Relaxed surfaces of YCsFe4As4 (P4/mmm)

Miller indices refer to the conventional cell with roughly a = 4.0 Å, c = 12.8 Å. A slab's termination, or an adsorbate's site, needn't be the most stable one. Unless it was free, the lattice is the bulk crystal's, which may come from another functional.

A (001) slab (8 As, 2 Cs, 8 Fe and 2 Y atoms), relaxed in r2SCAN:
20
Lattice="5.4512 0 0 0 5.6342 0 0 0 29.7634" pbc="T T F"
Cs 2.726 0.001 8.533
As 2.726 2.817 10.632
As 0 5.634 10.636
Fe 1.361 1.413 12.034
Fe 4.09 1.413 12.034
Fe 1.361 4.221 12.035
Fe 4.09 4.221 12.035
As 2.726 0 13.438
As 0 2.817 13.436
Y 0 0 14.865
Y 2.726 2.817 14.899
As 2.726 0 16.328
As 0 2.817 16.325
Fe 1.364 1.404 17.728
Fe 4.087 1.404 17.728
Fe 1.364 4.23 17.729
Fe 4.087 4.23 17.729
As 0 0 19.131
As 2.726 2.816 19.128
Cs 0 2.818 21.231

A (001) slab (8 As, 2 Cs, 8 Fe and 2 Y atoms, net moment 0.3 μB), relaxed in r2SCAN with the first 8 atoms held:
20
Lattice="5.4512 0 0 0 5.6342 0 0 0 27.3207" pbc="T T F"
Y 0 0 12.439
Y 2.726 2.817 12.439
As 2.726 0 13.888
As 0 2.817 13.888
Fe 1.363 1.409 15.292
Fe 4.088 1.409 15.292
Fe 1.363 4.226 15.292
Fe 4.088 4.226 15.292
As 0 0.003 8.289
As 2.726 2.815 8.289
Fe 1.363 1.409 9.662
Fe 4.088 1.409 9.662
Fe 1.363 4.226 9.658
Fe 4.088 4.226 9.658
As 0 2.818 11.053
As 2.726 5.633 11.053
As 0 0 16.704
As 2.726 2.817 16.704
Cs 2.726 0 18.801
Cs 0 2.817 18.801
